Relaxed structures from a DFT study of these cases:
- an N dangling bond (backed by three Al) with O in place of the N near the interface of Al2O3 on Al0.25Ga0.75N(0001)
- an N dangling bond (backed by three Al) near the interface of Al2O3 on Al0.25Ga0.75N(0001)

They can include metastable forms and reference structures, such as a clean host or a free molecule. Learned potentials proposed many of the starting structures, and made any amorphous part.

A periodic cell (Al71Ga56H3N74O80, charge +1, net moment 1 μB), relaxed in HSE06:
284
Lattice="11.4785 0 0 -0.4415 11.47 0 -0.3357 -0.4538 23.5157" pbc="T T T"
N 3.528 0.879 0.024
N 2.541 3.991 0.12
N 10.941 4.779 0.109
N 7.837 5.493 0.083
N 0.792 10.093 0.065
N 0.37 1.673 0.207
N 8.706 2.376 0.182
N 4.708 6.285 0.214
N 6.917 8.602 0.195
N 1.737 7.08 0.279
N 10.036 7.844 0.322
N 3.963 9.35 0.251
N 9.087 10.923 0.336
O 6.537 0.137 0.526
N 5.62 3.132 0.476
Ga 2.197 2.169 0.745
Al 5.181 1.326 0.832
Ga 10.486 2.987 0.762
Ga 7.449 3.745 0.787
Ga 4.271 4.51 0.835
Ga 1.211 5.251 0.803
Ga 9.578 6.006 0.813
Ga 6.538 6.77 0.799
Ga 2.553 10.614 0.764
Ga 10.942 11.335 0.817
Al 8.258 0.698 0.918
Al 3.487 7.588 0.852
Ga 0.35 8.349 0.853
Ga 8.667 9.087 0.91
Al 5.675 9.835 0.886
N 5.161 1.367 2.739
N 2.156 2.163 2.71
N 10.517 2.962 2.711
N 7.414 3.724 2.749
N 6.521 6.79 2.748
N 3.397 7.558 2.735
N 2.547 10.663 2.723
N 8.245 0.676 2.789
N 4.309 4.491 2.769
N 1.237 5.295 2.753
N 9.612 6.009 2.765
N 0.391 8.301 2.791
N 8.723 9.083 2.823
N 5.658 9.871 2.768
N 10.945 11.364 2.755
Al 6.511 0.159 3.369
Al 3.426 0.917 3.373
Ga 0.364 1.689 3.366
Ga 8.751 2.459 3.392
Ga 5.638 3.185 3.354
Ga 2.534 3.969 3.37
Ga 10.947 4.742 3.389
Ga 7.839 5.512 3.39
Ga 4.752 6.293 3.379
Al 1.679 7.039 3.377
Ga 10.07 7.801 3.392
Ga 6.955 8.569 3.425
Ga 3.863 9.361 3.363
Ga 0.805 10.107 3.405
Ga 9.166 10.879 3.412
N 6.525 0.168 5.261
N 3.399 0.89 5.276
N 0.313 1.716 5.318
N 8.788 2.468 5.336
N 5.645 3.208 5.298
N 2.541 3.97 5.311
N 10.928 4.701 5.344
N 7.814 5.543 5.331
N 4.795 6.312 5.324
N 1.665 7.029 5.274
N 10.037 7.832 5.338
N 3.838 9.382 5.308
N 0.825 10.121 5.346
N 6.991 8.555 5.368
N 9.176 10.831 5.357
Ga 8.29 0.67 5.943
Ga 5.177 1.419 5.915
Ga 7.419 3.729 5.933
Ga 4.319 4.502 5.904
Ga 9.61 6.022 5.935
Al 6.532 6.803 5.927
Ga 3.425 7.578 5.926
Ga 0.349 8.321 5.943
Al 8.738 9.078 5.943
Ga 5.632 9.859 5.928
Al 2.549 10.623 5.938
Ga -0.087 -0.088 5.972
Ga 2.094 2.186 5.962
Al 10.51 2.953 5.961
Ga 1.222 5.251 5.96
N 4.273 4.492 7.839
N 6.536 6.804 7.808
N 8.757 9.095 7.835
N 2.568 10.602 7.833
N -0.054 -0.054 7.925
N 8.289 0.701 7.894
N 5.164 1.44 7.86
N 2.061 2.224 7.932
N 10.505 2.902 7.866
N 7.442 3.697 7.878
N 1.254 5.224 7.93
N 9.624 6.009 7.871
N 3.433 7.619 7.872
N 0.352 8.312 7.888
N 5.588 9.87 7.87
Ga 5.631 3.232 8.442
Ga 4.76 6.297 8.419
Ga 6.965 8.615 8.447
Ga 6.505 0.187 8.508
Ga 3.399 0.916 8.514
Al 8.754 2.445 8.465
Al 2.575 3.968 8.485
Ga 10.912 4.716 8.511
Ga 7.845 5.522 8.473
Ga 1.681 7.051 8.513
Ga 10.062 7.792 8.51
Al 3.859 9.374 8.474
Ga 0.811 10.09 8.541
Ga 9.199 10.882 8.508
Al 0.334 1.685 8.55
N 8.783 2.469 10.345
N 4.771 6.279 10.334
N 5.61 3.268 10.375
N 2.656 3.979 10.393
N 7.816 5.538 10.418
N 6.943 8.696 10.378
N 3.857 9.41 10.366
N 6.467 0.203 10.466
N 3.372 0.889 10.48
N 0.308 1.679 10.498
N 10.881 4.699 10.479
N 1.696 7.027 10.484
N 10.067 7.762 10.454
N 0.851 10.043 10.502
N 9.219 10.883 10.453
Ga 7.412 3.717 10.909
Ga 1.239 5.199 10.893
Ga 5.131 1.51 11.019
Al 10.464 2.932 11.038
Al 4.389 4.562 10.979
Ga 6.506 6.864 10.959
Ga 3.498 7.595 10.972
Ga 8.751 9.107 11.002
Al 5.597 9.905 10.986
Ga 8.287 0.688 11.058
Ga 2.09 2.226 11.059
Ga 0.344 8.256 11.146
Al 2.555 10.597 11.103
Ga -0.056 -0.187 11.186
Ga 9.544 6.014 11.164
H 8.326 0.724 12.598
O 7.35 3.374 12.742
O 4.754 4.768 12.738
O 1.162 4.989 12.725
O 6.597 7.345 12.724
O 5.329 9.902 12.724
O 4.752 2.019 12.836
O 3.874 7.474 12.775
O 9.068 8.96 12.825
O 10.419 2.978 12.865
O 2.585 10.776 12.896
O 1.883 2.422 12.986
O 9.017 6.127 12.996
O 0.244 7.88 13.047
O -0.244 10.724 12.995
Al 5.702 3.389 13.602
Al 8.151 7.649 13.551
Al 8.773 2.853 13.733
Al 0.527 3.552 13.654
Al 5.318 8.293 13.687
Al 4 6.032 13.794
Al 0.849 6.379 13.778
Al 4.158 10.733 13.819
Al 10.573 9.185 13.946
Al 3.339 2.154 13.962
Al 1.141 11.144 14.181
O 8.703 1.29 14.62
O -0.353 5.387 14.61
O 2.415 6.171 14.654
O 6.967 8.569 14.748
O 5.565 0.391 14.796
O 4.15 3.543 14.806
Al 9.351 5.725 14.766
O 5.106 6.778 14.914
O 4.237 9.307 14.859
O 3.12 0.667 14.962
O 9.047 3.968 15.032
O 9.615 7.617 14.988
O 0.443 0.797 15.069
O 6.702 2.917 15.067
O 0.753 9.652 15.135
O 9.482 10.193 15.118
Al 10.168 0.441 15.255
Al 7.056 1.093 15.417
O 0.825 3.355 15.396
O 7.553 5.879 15.484
Al 8.008 9.545 15.833
Al 6.516 7.242 15.989
Al 7.531 4.161 16.126
Al 4.532 0.734 16.311
Al -0.125 4.748 16.326
Al 2.353 6.347 16.42
O 7.282 11.02 16.399
Al 0.519 1.935 16.532
Al 4.358 3.865 16.538
Al 4.023 9.028 16.543
O 2.509 8.099 16.746
O 10.299 1.28 16.784
O 9.747 5.703 16.831
Al 0.988 9.118 16.783
O 0.753 6.117 16.908
Al 9.648 7.485 16.896
O 6.147 1.337 17.018
O 3.798 2.257 17.035
O 7.99 8.176 16.975
O 5.94 4.489 17.117
O 5.314 7.962 17.211
O 3.272 5.098 17.281
O 10.809 8.781 17.322
O 3.939 10.664 17.289
O -0.217 3.411 17.554
O 8.475 3.717 17.652
Al 7.16 0.288 17.912
Al 9.595 2.392 17.949
O 1.505 1.313 17.979
O 1.564 9.816 18.38
Al 9.075 5.26 18.549
Al 3.086 2.175 18.621
O 8.462 1.125 18.66
Al 5.901 4.644 18.894
O 9.721 7.123 18.882
Al 5.062 7.616 18.93
Al 10.26 9.203 18.995
Al 1.5 -0.097 19.133
O 5.887 10.725 19.081
O 2.091 3.574 19.197
Al 2.93 5.213 19.211
O 8.665 10.035 19.223
Al 4.065 10.585 19.197
O -0.649 10.925 19.223
O 4.802 3.267 19.321
Al 0.252 3.375 19.34
O 4.654 5.947 19.269
O 3.733 8.742 19.265
O 1.683 6.558 19.373
O 3.387 0.577 19.467
O 10.547 2.061 19.48
O 10.618 4.837 19.517
Al 1.941 8.364 19.535
Al 9.818 0.398 19.573
O 7.499 5.13 19.56
Al -0.188 6.576 19.702
Al 7.086 9.627 19.738
O 6.478 8.032 19.812
O 0.115 8.433 19.973
O 1.603 -0.319 21.037
Al 5.186 2.906 21.003
O 3.057 5.024 21.141
O 0.555 3.531 21.22
O 3.973 10.538 21.161
O 9.228 0.539 21.296
O 6.603 2.026 21.358
O 2.047 8.598 21.354
Al 3.227 0.394 21.547
O 3.53 2.255 21.475
O 8.891 3.746 21.48
O 5.747 4.624 21.455
Al 7.553 5.028 21.517
O 10.794 6.28 21.463
O 7.215 9.671 21.506
O 7.987 6.824 21.615
O 4.811 7.545 21.609
O 10 9.202 21.627
Al 0.471 9.527 21.631
Al 10.569 4.453 21.702
Al 8.268 2.03 21.807
Al 2.256 3.56 21.75
Al 6.609 7.994 21.756
Al 4.454 5.803 21.861
Al 3.674 8.936 21.892
Al 9.605 7.457 22.009
Al 8.716 10.398 22.03
H 0.032 1.199 22.703
H 1.366 6.656 22.776

A periodic cell (Al71Ga56H3N74O80), relaxed in HSE06:
284
Lattice="11.4785 0 0 -0.4415 11.47 0 -0.3357 -0.4538 23.5157" pbc="T T T"
N 3.513 0.875 0.021
N 5.586 3.155 0.053
N 2.532 3.994 0.122
N 10.946 4.789 0.122
N 7.837 5.499 0.078
N 0.794 10.094 0.071
N 0.357 1.679 0.205
N 8.7 2.383 0.158
N 4.71 6.287 0.21
N 6.913 8.616 0.195
N 1.737 7.084 0.286
N 10.036 7.844 0.332
N 3.959 9.349 0.258
N 9.086 10.925 0.333
O 6.531 0.162 0.508
Al 5.193 1.436 0.736
Ga 2.191 2.174 0.727
Ga 7.345 3.723 0.696
Ga 10.467 2.997 0.754
Ga 4.324 4.453 0.769
Ga 1.222 5.252 0.807
Ga 9.568 5.999 0.813
Ga 6.533 6.774 0.785
Ga 2.559 10.623 0.765
Ga 10.941 11.34 0.812
Al 8.252 0.71 0.893
Al 3.491 7.58 0.85
Ga 0.352 8.352 0.856
Ga 8.664 9.092 0.906
Al 5.668 9.862 0.873
N 5.161 1.397 2.683
N 2.148 2.168 2.702
N 10.509 2.969 2.707
N 7.393 3.726 2.695
N 4.311 4.49 2.729
N 6.518 6.799 2.74
N 3.394 7.562 2.736
N 2.546 10.668 2.726
N 8.242 0.684 2.772
N 1.236 5.301 2.76
N 9.607 6.013 2.768
N 0.388 8.306 2.797
N 8.72 9.09 2.822
N 5.654 9.884 2.759
N 10.941 11.369 2.753
Al 6.497 0.183 3.332
Al 3.437 0.931 3.342
Ga 5.632 3.193 3.325
Ga 2.546 3.975 3.345
Ga 0.359 1.697 3.354
Ga 8.731 2.476 3.359
Ga 10.945 4.746 3.38
Ga 7.827 5.503 3.36
Ga 4.748 6.283 3.353
Al 1.678 7.044 3.376
Ga 10.064 7.805 3.386
Ga 6.948 8.577 3.412
Ga 3.863 9.365 3.353
Ga 0.803 10.115 3.4
Ga 9.159 10.889 3.4
N 6.518 0.178 5.239
N 3.4 0.896 5.259
N 0.309 1.721 5.313
N 8.78 2.476 5.318
N 5.642 3.214 5.283
N 2.541 3.975 5.298
N 10.925 4.705 5.341
N 7.808 5.544 5.314
N 4.792 6.314 5.311
N 1.663 7.034 5.275
N 10.033 7.837 5.337
N 3.836 9.386 5.303
N 0.822 10.127 5.345
N 6.986 8.561 5.362
N 9.17 10.838 5.351
Ga 8.282 0.679 5.925
Ga 5.174 1.428 5.9
Ga 2.094 2.192 5.946
Al 10.502 2.957 5.948
Ga 7.412 3.733 5.919
Ga 4.317 4.506 5.891
Ga 1.221 5.253 5.949
Ga 9.602 6.025 5.922
Al 6.528 6.805 5.912
Ga 3.427 7.581 5.917
Ga 0.346 8.326 5.938
Al 8.733 9.084 5.934
Ga 5.63 9.87 5.913
Al 2.548 10.631 5.926
Ga 11.387 -0.081 5.964
N 4.269 4.496 7.833
N 6.533 6.806 7.8
N 8.753 9.099 7.83
N 2.566 10.607 7.827
N -0.057 -0.051 7.922
N 8.284 0.706 7.885
N 5.159 1.445 7.853
N 2.058 2.228 7.924
N 10.499 2.905 7.859
N 7.437 3.701 7.872
N 1.251 5.226 7.927
N 9.618 6.011 7.864
N 3.433 7.622 7.87
N 0.349 8.315 7.887
N 5.585 9.877 7.862
Ga 5.627 3.235 8.439
Ga 4.758 6.298 8.415
Ga 6.961 8.619 8.438
Ga 6.501 0.193 8.502
Ga 3.396 0.922 8.51
Al 0.33 1.69 8.544
Al 8.749 2.45 8.459
Al 2.572 3.97 8.48
Ga 10.908 4.718 8.505
Ga 7.841 5.523 8.468
Ga 1.68 7.053 8.507
Ga 10.058 7.793 8.505
Al 3.857 9.379 8.468
Ga 0.809 10.095 8.537
Ga 9.195 10.887 8.5
N 8.778 2.472 10.343
N 4.77 6.279 10.335
N 5.604 3.271 10.375
N 2.653 3.981 10.391
N 7.812 5.538 10.417
N 6.94 8.7 10.373
N 3.855 9.415 10.366
N 9.216 10.884 10.448
N 6.462 0.207 10.464
N 3.368 0.892 10.48
N 0.304 1.683 10.496
N 10.876 4.7 10.476
N 1.695 7.029 10.482
N 10.063 7.76 10.453
N 0.852 10.044 10.502
Ga 7.405 3.717 10.916
Ga 1.235 5.2 10.891
Ga 5.124 1.514 11.026
Al 10.458 2.933 11.042
Al 4.385 4.562 10.986
Ga 6.505 6.868 10.959
Ga 3.497 7.598 10.971
Ga 8.749 9.108 11
Al 5.595 9.909 10.987
Ga 8.283 0.69 11.055
Ga 2.086 2.231 11.066
Ga 0.341 8.255 11.145
Al 2.555 10.602 11.11
Ga -0.057 -0.184 11.184
Ga 9.539 6.011 11.171
H 8.322 0.718 12.595
O 7.337 3.367 12.749
O 1.156 4.99 12.721
O 6.608 7.35 12.723
O 5.334 9.907 12.728
O 4.74 2.022 12.846
O 4.739 4.761 12.752
O 3.883 7.48 12.772
O 9.077 8.959 12.822
O 10.407 2.978 12.869
O 2.594 10.786 12.907
O 1.88 2.429 12.99
O 9.008 6.113 13.007
O 0.24 7.874 13.049
O -0.237 10.727 12.99
Al 5.694 3.382 13.627
Al 8.165 7.648 13.557
Al 8.758 2.85 13.75
Al 0.513 3.561 13.667
Al 5.329 8.293 13.693
Al 3.999 6.04 13.797
Al 0.839 6.371 13.787
Al 4.167 10.734 13.834
Al 10.582 9.194 13.946
Al 3.329 2.159 13.983
Al 1.143 11.151 14.191
O 8.698 1.279 14.623
O -0.364 5.358 14.6
O 2.415 6.168 14.648
O 5.551 0.399 14.815
O 4.157 3.525 14.846
Al 9.335 5.706 14.796
O 6.975 8.561 14.753
O 5.112 6.779 14.911
O 4.251 9.305 14.866
O 3.108 0.683 14.991
O 9.598 7.601 14.99
O 0.447 0.798 15.068
O 6.7 2.91 15.083
O 9.028 3.956 15.051
O 0.751 9.647 15.126
O 9.486 10.194 15.115
Al 10.174 0.446 15.261
Al 7.052 1.082 15.434
O 0.843 3.351 15.401
O 7.527 5.851 15.534
Al 8.017 9.54 15.838
Al 6.517 7.239 16.006
Al 7.507 4.138 16.182
Al -0.117 4.741 16.33
Al 4.522 0.749 16.353
Al 2.361 6.345 16.419
O 7.28 11.009 16.403
Al 0.553 1.931 16.558
Al 4.357 3.856 16.589
Al 4.032 9.026 16.555
O 2.517 8.098 16.728
O 10.315 1.286 16.78
O 9.75 5.69 16.822
Al 0.991 9.105 16.775
O 0.747 6.139 16.87
Al 9.647 7.47 16.911
O 6.158 1.33 17.033
O 7.99 8.173 16.979
O 3.821 2.26 17.132
O 5.934 4.413 17.232
O 5.312 7.943 17.22
O 3.272 5.109 17.29
O 10.809 8.774 17.306
O 3.952 10.657 17.298
O -0.203 3.413 17.556
O 8.494 3.703 17.669
Al 7.169 0.28 17.927
O 1.512 1.329 18.001
Al 9.613 2.384 17.954
O 1.562 9.801 18.366
O 8.491 1.1 18.646
Al 9.079 5.243 18.562
Al 3.254 2.232 18.805
O 9.724 7.112 18.866
Al 5.063 7.583 18.942
Al 10.28 9.212 18.978
Al 1.522 -0.086 19.105
Al 5.886 4.545 19.052
O 5.901 10.701 19.082
O 2.1 3.591 19.22
Al 2.924 5.219 19.247
O 8.683 10.017 19.222
Al 4.081 10.567 19.216
O -0.634 10.925 19.189
Al 0.272 3.365 19.34
O 4.646 5.92 19.304
O 3.736 8.726 19.261
O 1.679 6.562 19.363
O 3.393 0.527 19.469
O 10.552 2.063 19.484
O 4.773 3.2 19.527
O 10.638 4.841 19.505
Al 1.94 8.365 19.534
Al 9.843 0.392 19.57
O 7.524 5.116 19.58
Al -0.19 6.573 19.7
Al 7.104 9.604 19.731
O 6.483 8.015 19.812
O 0.112 8.429 19.965
O 1.583 -0.346 21.025
O 6.713 2.03 21.199
O 0.54 3.528 21.224
O 3.038 5.038 21.178
O 3.97 10.524 21.176
O 9.282 0.528 21.294
O 3.403 2.2 21.434
Al 5.216 2.854 21.408
O 5.78 4.678 21.431
O 2.043 8.586 21.355
Al 3.188 0.371 21.545
O 8.926 3.764 21.49
Al 7.578 5.039 21.518
O 10.801 6.286 21.463
O 7.23 9.667 21.497
O 8.002 6.84 21.617
O 4.813 7.557 21.608
O 10.013 9.2 21.637
Al 0.468 9.519 21.634
Al 10.583 4.463 21.718
Al 8.315 2.034 21.774
Al 2.235 3.552 21.75
Al 6.612 7.996 21.759
Al 4.459 5.811 21.857
Al 3.668 8.928 21.902
Al 9.614 7.46 22.02
Al 8.728 10.395 22.027
H 0.014 1.203 22.702
H 1.37 6.655 22.782

A periodic cell (Al71Ga56H3N74O80, charge +2), relaxed in HSE06:
284
Lattice="11.4785 0 0 -0.4415 11.47 0 -0.3357 -0.4538 23.5157" pbc="T T T"
N 3.531 0.882 0.024
N 2.547 3.99 0.123
N 10.943 4.78 0.106
N 7.839 5.497 0.106
N 0.794 10.094 0.064
N 0.371 1.674 0.204
N 8.707 2.379 0.192
N 4.712 6.282 0.222
N 6.919 8.602 0.199
N 3.964 9.351 0.25
N 1.74 7.081 0.276
N 10.038 7.844 0.323
N 9.088 10.923 0.334
O 6.538 0.14 0.532
N 5.632 3.138 0.496
Ga 2.197 2.167 0.739
Al 5.186 1.33 0.82
Ga 10.493 2.991 0.758
Ga 7.444 3.741 0.766
Ga 4.281 4.501 0.825
Ga 1.214 5.254 0.796
Ga 9.588 6.008 0.812
Ga 6.539 6.776 0.799
Al 3.486 7.59 0.849
Ga 0.353 8.351 0.849
Ga 2.555 10.613 0.759
Ga 10.944 11.334 0.812
Al 8.262 0.695 0.916
Ga 8.67 9.088 0.908
Al 5.674 9.835 0.882
N 5.163 1.376 2.742
N 2.154 2.163 2.707
N 10.517 2.964 2.71
N 1.236 5.296 2.75
N 3.397 7.559 2.734
N 2.548 10.664 2.72
N 8.248 0.676 2.788
N 7.401 3.723 2.764
N 4.312 4.486 2.781
N 9.613 6.011 2.767
N 6.521 6.795 2.753
N 0.392 8.302 2.789
N 8.725 9.084 2.822
N 5.657 9.873 2.766
N 10.946 11.365 2.752
Al 6.517 0.155 3.363
Al 3.419 0.916 3.369
Ga 0.364 1.686 3.364
Ga 8.761 2.45 3.384
Ga 5.63 3.178 3.365
Ga 2.522 3.967 3.365
Ga 10.949 4.744 3.388
Ga 7.842 5.525 3.384
Ga 4.75 6.302 3.375
Al 1.678 7.041 3.375
Ga 10.074 7.806 3.39
Ga 6.957 8.577 3.423
Ga 3.862 9.363 3.361
Ga 0.806 10.107 3.401
Ga 9.172 10.876 3.409
N 6.522 0.171 5.258
N 3.401 0.891 5.272
N 0.313 1.717 5.316
N 8.783 2.472 5.332
N 5.645 3.21 5.307
N 2.544 3.972 5.307
N 10.929 4.703 5.342
N 7.814 5.539 5.328
N 4.793 6.31 5.322
N 1.664 7.03 5.271
N 10.036 7.833 5.336
N 3.837 9.382 5.305
N 0.824 10.122 5.343
N 6.99 8.558 5.366
N 9.175 10.833 5.355
Ga 8.288 0.668 5.938
Ga 5.173 1.415 5.918
Ga 7.418 3.73 5.938
Ga 4.316 4.504 5.909
Ga 9.615 6.025 5.933
Al 6.53 6.807 5.923
Ga 3.421 7.58 5.925
Ga 0.349 8.324 5.942
Al 8.738 9.08 5.941
Ga 5.629 9.858 5.925
Al 2.547 10.622 5.937
Ga -0.086 -0.086 5.971
Ga 2.093 2.186 5.961
Al 10.513 2.956 5.959
Ga 1.222 5.255 5.96
N 4.271 4.493 7.84
N 6.535 6.802 7.803
N 8.756 9.095 7.834
N 2.567 10.603 7.83
N -0.055 -0.055 7.923
N 8.288 0.701 7.891
N 5.162 1.441 7.861
N 2.06 2.225 7.928
N 10.502 2.902 7.864
N 7.442 3.698 7.881
N 1.253 5.224 7.927
N 9.622 6.009 7.867
N 3.433 7.618 7.869
N 0.352 8.312 7.885
N 5.588 9.872 7.867
Ga 5.628 3.233 8.447
Ga 4.758 6.298 8.421
Ga 6.965 8.615 8.446
Ga 6.504 0.187 8.505
Ga 3.395 0.916 8.517
Al 8.755 2.446 8.465
Al 2.572 3.968 8.487
Ga 10.912 4.717 8.512
Ga 7.846 5.524 8.477
Ga 1.681 7.051 8.514
Ga 10.064 7.793 8.511
Al 3.856 9.374 8.473
Ga 0.811 10.09 8.542
Ga 9.201 10.882 8.503
Al 0.333 1.685 8.551
N 8.781 2.463 10.348
N 4.771 6.279 10.334
N 5.609 3.269 10.375
N 2.655 3.978 10.392
N 7.816 5.538 10.418
N 6.942 8.695 10.375
N 3.855 9.41 10.363
N 6.465 0.204 10.465
N 3.37 0.889 10.479
N 0.307 1.678 10.496
N 10.88 4.698 10.476
N 1.696 7.027 10.481
N 10.066 7.761 10.452
N 0.849 10.042 10.501
N 9.218 10.883 10.451
Ga 7.409 3.717 10.912
Ga 1.239 5.199 10.895
Ga 8.283 0.683 11.044
Ga 5.125 1.512 11.023
Al 10.466 2.932 11.042
Al 4.387 4.562 10.983
Ga 6.504 6.862 10.963
Ga 3.496 7.596 10.975
Ga 8.749 9.103 11.005
Al 5.593 9.901 10.988
Ga 2.088 2.227 11.065
Ga 0.345 8.255 11.148
Al 2.554 10.596 11.105
Ga -0.053 -0.186 11.19
Ga 9.545 6.013 11.17
H 8.318 0.682 12.597
O 7.35 3.367 12.739
O 4.756 4.769 12.739
O 1.164 4.992 12.723
O 6.6 7.349 12.723
O 5.327 9.904 12.723
O 4.75 2.02 12.835
O 3.876 7.474 12.774
O 9.071 8.958 12.823
O 10.416 2.983 12.865
O 2.583 10.775 12.895
O 1.88 2.425 12.987
O 9.016 6.124 12.998
O 0.245 7.879 13.044
O -0.245 10.726 12.995
Al 5.702 3.387 13.605
Al 8.154 7.649 13.556
Al 8.772 2.863 13.739
Al 0.524 3.56 13.659
Al 5.319 8.295 13.689
Al 4.002 6.033 13.796
Al 0.852 6.381 13.78
Al 4.155 10.734 13.821
Al 10.576 9.184 13.949
Al 3.336 2.153 13.964
Al 1.141 11.143 14.184
O 8.702 1.28 14.589
O -0.349 5.383 14.608
O 2.418 6.17 14.656
O 6.969 8.571 14.749
O 5.564 0.392 14.793
O 4.154 3.539 14.807
Al 9.355 5.725 14.771
O 5.11 6.78 14.912
O 4.237 9.308 14.859
O 3.12 0.664 14.961
O 9.052 3.968 15.041
O 9.617 7.616 14.986
O 0.443 0.793 15.073
O 6.713 2.916 15.063
O 0.75 9.647 15.133
O 9.482 10.192 15.116
Al 10.167 0.441 15.248
Al 7.057 1.091 15.412
O 0.826 3.354 15.399
O 7.556 5.88 15.485
Al 8.009 9.548 15.833
Al 6.517 7.243 15.99
Al 7.531 4.163 16.129
Al 4.534 0.735 16.31
Al -0.122 4.747 16.328
Al 2.355 6.347 16.422
O 7.288 11.027 16.397
Al 0.514 1.936 16.531
Al 4.354 3.864 16.538
Al 4.024 9.028 16.543
O 2.51 8.099 16.749
O 10.285 1.292 16.772
O 9.751 5.704 16.831
Al 0.987 9.117 16.782
O 0.754 6.118 16.909
Al 9.649 7.486 16.895
O 6.147 1.339 17.014
O 3.798 2.257 17.039
O 7.991 8.179 16.976
O 5.937 4.487 17.114
O 5.315 7.961 17.213
O 3.272 5.097 17.286
O 10.808 8.78 17.324
O 3.939 10.665 17.29
O -0.217 3.413 17.559
O 8.473 3.722 17.658
Al 7.159 0.291 17.91
O 1.5 1.314 17.983
Al 9.591 2.395 17.951
O 1.564 9.815 18.382
Al 9.08 5.262 18.549
Al 3.081 2.17 18.62
O 8.456 1.128 18.666
Al 5.901 4.638 18.888
O 9.72 7.116 18.886
Al 5.062 7.613 18.93
Al 10.26 9.205 18.994
Al 1.497 -0.098 19.133
O 5.887 10.726 19.08
O 2.095 3.571 19.208
Al 2.929 5.214 19.211
O 8.665 10.036 19.233
Al 4.065 10.583 19.195
O -0.651 10.926 19.224
O 4.819 3.26 19.334
Al 0.253 3.369 19.341
O 4.657 5.942 19.276
O 3.734 8.74 19.272
O 1.682 6.556 19.377
O 3.385 0.576 19.472
O 10.543 2.06 19.482
O 10.617 4.832 19.531
Al 1.941 8.363 19.534
Al 9.815 0.398 19.574
O 7.497 5.128 19.562
Al -0.187 6.576 19.703
Al 7.083 9.627 19.738
O 6.477 8.029 19.817
O 0.113 8.433 19.974
O 1.6 -0.319 21.039
Al 5.181 2.91 21.021
O 3.059 5.024 21.147
O 0.554 3.524 21.225
O 3.975 10.539 21.162
O 9.225 0.541 21.301
O 6.592 2.021 21.401
O 2.045 8.597 21.355
Al 3.227 0.392 21.538
O 3.529 2.254 21.48
O 8.885 3.744 21.485
O 5.753 4.625 21.473
Al 7.553 5.029 21.493
O 10.796 6.281 21.466
O 7.211 9.67 21.509
O 7.985 6.817 21.625
O 4.812 7.543 21.618
O 9.999 9.2 21.631
Al 0.47 9.526 21.627
Al 2.255 3.559 21.745
Al 10.57 4.454 21.689
Al 8.274 2.029 21.811
Al 6.607 7.993 21.753
Al 4.455 5.804 21.861
Al 3.674 8.935 21.886
Al 9.606 7.456 22.008
Al 8.715 10.395 22.026
H 0.034 1.2 22.7
H 1.368 6.658 22.773
